Relaxed structures from a DFT study of the 90° Shockley partial in Ge (Fd-3m)

They can include metastable forms and reference structures, such as a clean host or a free molecule. Learned potentials proposed many of the starting structures, and made any amorphous part.

A clean dipole's atoms and cell (Ge288), relaxed in r2SCAN:
288
Lattice="19.5653 -19.7398 0.1283 22.078 19.7398 0.1807 0 0 8.0304" pbc="T T T"
Ge 17.118 -13.538 0.146
Ge 12.398 -10.282 0.103
Ge 19.406 -10.254 0.136
Ge 14.736 -9.435 0.101
Ge 7.695 -7.01 0.071
Ge 10.011 -6.14 0.082
Ge 9.936 -3.665 0.073
Ge 5.235 -2.882 0.084
Ge 2.584 0.422 0.14
Ge 4.578 3.718 0.061
Ge 15.933 10.271 0.134
Ge 21.865 -16.852 0.194
Ge 17.21 -16.004 0.18
Ge 24.058 -13.567 0.169
Ge 19.435 -12.72 0.156
Ge 4.939 -0.415 0.17
Ge 9.385 0.448 0.15
Ge 20.516 9.485 0.16
Ge 22.825 10.298 0.18
Ge 15.906 12.704 0.173
Ge 22.788 12.756 0.21
Ge 18.175 13.575 0.195
Ge 25.1 13.568 0.227
Ge 18.085 16.027 0.238
Ge 20.356 16.87 0.248
Ge 32.137 3.525 0.312
Ge 32.138 6.047 0.285
Ge 34.472 6.955 0.306
Ge 29.798 10.245 0.25
Ge 25.004 16.029 0.25
Ge 33.153 -3.021 0.366
Ge 39.632 -0.406 0.448
Ge 15.371 0.65 0.359
Ge 36.981 2.886 0.368
Ge 37.283 0.423 0.519
Ge 32.731 -0.64 0.802
Ge 13.053 0.652 1.386
Ge 30.356 -0.664 1.74
Ge 12.509 3.006 1.919
Ge 13.597 -6.072 2.036
Ge 13.645 -3.569 1.963
Ge 25.771 0.415 2.008
Ge 7.977 3.765 2.045
Ge 7.924 6.206 2.041
Ge 10.195 7.061 2.001
Ge 13.606 -13.582 2.142
Ge 15.93 -12.726 2.15
Ge 15.911 -10.247 2.123
Ge 11.231 -9.428 2.105
Ge 18.244 -9.428 2.143
Ge 18.277 -6.955 2.132
Ge 25.198 -7.007 2.14
Ge 11.242 -6.919 2.089
Ge 6.522 -6.169 2.081
Ge 27.504 -6.211 2.136
Ge 20.619 -6.149 2.134
Ge 27.573 -3.768 2.102
Ge 6.441 -3.697 2.096
Ge 20.735 -3.684 2.124
Ge 29.883 -3.041 2.106
Ge 23.083 -2.86 2.112
Ge 8.764 -2.829 2.116
Ge 16.093 -2.803 2.081
Ge 1.429 -0.417 2.122
Ge 23.399 -0.407 2.086
Ge 18.941 0.439 2.125
Ge 5.732 2.886 2.075
Ge 19.187 2.897 2.117
Ge 26.126 2.863 2.118
Ge 28.529 3.63 2.129
Ge 21.512 3.724 2.124
Ge 14.74 3.899 2.082
Ge 21.617 6.185 2.143
Ge 14.777 6.302 2.092
Ge 17.08 7.056 2.125
Ge 17.084 9.486 2.146
Ge 12.499 10.23 2.065
Ge 18.401 -16.835 2.195
Ge 20.698 -16.009 2.193
Ge 20.603 -13.551 2.167
Ge 22.904 -12.734 2.17
Ge 22.872 -10.278 2.151
Ge 29.747 -10.258 2.15
Ge 25.173 -9.455 2.159
Ge 32.058 -7.095 2.185
Ge 16.623 -0.376 2.169
Ge 6.109 0.433 2.175
Ge 28.606 6.115 2.179
Ge 23.945 7 2.159
Ge 23.975 9.464 2.188
Ge 19.373 10.313 2.169
Ge 26.303 10.272 2.211
Ge 26.276 12.743 2.236
Ge 19.33 12.762 2.201
Ge 21.623 13.582 2.219
Ge 21.519 16.035 2.249
Ge 34.329 -6.244 2.311
Ge 8.519 -0.357 2.278
Ge 30.967 6.913 2.276
Ge 30.986 9.42 2.265
Ge 23.809 16.859 2.257
Ge 34.282 -3.812 2.365
Ge 36.507 -2.883 2.383
Ge 40.739 0.436 2.448
Ge 33.429 2.778 2.362
Ge 35.751 3.683 2.36
Ge 36.174 -0.428 2.556
Ge 33.794 0.333 2.737
Ge 13.186 -0.351 3.692
Ge 29.298 0.315 3.816
Ge 11.355 3.848 3.937
Ge 12.545 -2.755 3.996
Ge 26.901 -0.432 3.979
Ge 11.351 6.27 3.987
Ge 12.398 -10.283 4.116
Ge 19.41 -10.262 4.15
Ge 14.727 -9.408 4.116
Ge 7.744 -6.957 4.088
Ge 21.766 -6.985 4.139
Ge 14.749 -6.907 4.084
Ge 24.085 -6.159 4.141
Ge 10.083 -6.052 4.105
Ge 17.111 -6.114 4.134
Ge 30.929 -3.927 4.139
Ge 24.201 -3.699 4.116
Ge 17.197 -3.634 4.132
Ge 10.08 -3.531 4.098
Ge 5.205 -2.89 4.093
Ge 26.526 -2.878 4.1
Ge 19.592 -2.847 4.13
Ge 4.892 -0.424 4.117
Ge 2.557 0.424 4.111
Ge 22.298 0.434 4.121
Ge 15.485 0.455 4.149
Ge 29.696 2.763 4.131
Ge 15.761 2.916 4.069
Ge 22.63 2.887 4.132
Ge 9.088 3.011 4.079
Ge 4.581 3.726 4.076
Ge 18.073 3.728 4.12
Ge 24.988 3.705 4.131
Ge 18.172 6.183 4.13
Ge 13.641 7.058 4.093
Ge 13.64 9.471 4.092
Ge 21.866 -16.848 4.204
Ge 17.211 -16.009 4.196
Ge 24.055 -13.563 4.181
Ge 17.121 -13.546 4.162
Ge 19.437 -12.726 4.171
Ge 26.343 -12.736 4.182
Ge 26.308 -10.293 4.166
Ge 28.601 -9.48 4.16
Ge 21.729 -9.447 4.156
Ge 28.604 -7.054 4.152
Ge 30.914 -6.329 4.176
Ge 19.928 -0.394 4.18
Ge 25.096 6.172 4.164
Ge 20.479 7.011 4.151
Ge 27.449 6.967 4.187
Ge 20.504 9.469 4.175
Ge 27.482 9.451 4.217
Ge 15.936 10.279 4.152
Ge 22.814 10.287 4.196
Ge 15.909 12.71 4.191
Ge 22.777 12.747 4.224
Ge 18.179 13.579 4.212
Ge 25.086 13.559 4.241
Ge 32.137 3.524 4.327
Ge 32.138 6.045 4.3
Ge 34.472 6.954 4.32
Ge 29.823 10.28 4.265
Ge 18.09 16.031 4.255
Ge 24.983 16.019 4.262
Ge 20.362 16.872 4.265
Ge 33.15 -3.021 4.381
Ge 9.499 0.622 4.379
Ge 36.981 2.885 4.385
Ge 39.641 -0.403 4.474
Ge 37.287 0.423 4.541
Ge 32.726 -0.64 4.817
Ge 11.808 0.642 5.429
Ge 30.348 -0.666 5.756
Ge 12.389 2.981 5.949
Ge 25.8 0.414 6.015
Ge 10.208 7.034 6.016
Ge 15.911 -10.248 6.127
Ge 11.23 -9.433 6.118
Ge 18.245 -9.434 6.149
Ge 18.283 -6.965 6.133
Ge 11.242 -6.929 6.112
Ge 6.512 -6.181 6.088
Ge 20.624 -6.155 6.141
Ge 13.591 -6.077 6.103
Ge 27.57 -3.763 6.12
Ge 6.423 -3.713 6.089
Ge 20.745 -3.693 6.124
Ge 13.631 -3.575 6.075
Ge 29.883 -3.045 6.122
Ge 23.092 -2.863 6.12
Ge 8.727 -2.823 6.092
Ge 1.477 -0.41 6.146
Ge 23.444 -0.414 6.088
Ge 5.933 0.428 6.144
Ge 5.732 2.896 6.087
Ge 19.168 2.891 6.134
Ge 26.131 2.864 6.133
Ge 28.532 3.631 6.143
Ge 14.701 3.745 6.085
Ge 21.502 3.717 6.136
Ge 7.985 3.784 6.104
Ge 7.919 6.217 6.079
Ge 14.746 6.189 6.092
Ge 17.047 7.011 6.135
Ge 12.492 10.245 6.085
Ge 18.402 -16.837 6.212
Ge 20.699 -16.013 6.209
Ge 13.605 -13.581 6.157
Ge 20.604 -13.553 6.185
Ge 15.929 -12.726 6.158
Ge 22.906 -12.735 6.188
Ge 22.872 -10.278 6.169
Ge 29.752 -10.277 6.165
Ge 25.174 -9.457 6.169
Ge 32.053 -7.084 6.202
Ge 25.197 -7.007 6.153
Ge 27.501 -6.206 6.152
Ge 16.047 -2.801 6.163
Ge 8.237 -0.383 6.204
Ge 18.762 0.448 6.192
Ge 28.607 6.115 6.194
Ge 21.613 6.181 6.157
Ge 23.941 6.995 6.173
Ge 17.067 9.455 6.158
Ge 23.972 9.459 6.201
Ge 19.361 10.296 6.183
Ge 26.3 10.265 6.224
Ge 26.269 12.735 6.245
Ge 19.326 12.751 6.217
Ge 21.62 13.577 6.235
Ge 34.327 -6.241 6.327
Ge 16.334 -0.336 6.292
Ge 30.967 6.913 6.29
Ge 30.986 9.419 6.28
Ge 21.522 16.035 6.268
Ge 23.815 16.859 6.277
Ge 34.281 -3.811 6.379
Ge 36.505 -2.881 6.397
Ge 33.428 2.779 6.377
Ge 35.75 3.684 6.376
Ge 40.768 0.436 6.471
Ge 36.166 -0.428 6.57
Ge 33.79 0.334 6.75
Ge 11.665 -0.385 7.708
Ge 29.294 0.315 7.838
Ge 12.262 -2.799 8.004
Ge 26.893 -0.43 8.006
Ge 11.356 3.84 7.986
Ge 11.341 6.261 8.031
Ge 14.775 -6.949 8.097
Ge 17.131 -6.143 8.139
Ge 17.246 -3.674 8.129
Ge 24.194 -3.698 8.135
Ge 19.621 -2.861 8.132
Ge 26.521 -2.877 8.119
Ge 19.977 -0.411 8.125
Ge 22.326 0.43 8.095
Ge 29.695 2.764 8.147
Ge 9.137 2.917 8.091
Ge 22.626 2.884 8.142
Ge 15.825 3.023 8.135
Ge 24.983 3.699 8.144
Ge 18.125 3.785 8.137
Ge 18.191 6.224 8.148
Ge 13.641 7.035 8.09
Ge 13.64 9.454 8.092
Ge 26.334 -12.713 8.203
Ge 26.304 -10.278 8.185
Ge 28.601 -9.479 8.168
Ge 21.727 -9.441 8.172
Ge 28.606 -7.054 8.163
Ge 21.761 -6.979 8.158
Ge 30.914 -6.325 8.195
Ge 24.083 -6.16 8.158
Ge 30.932 -3.924 8.157
Ge 25.089 6.163 8.179
Ge 20.496 7.033 8.165
Ge 27.439 6.953 8.202
Ge 27.464 9.429 8.233
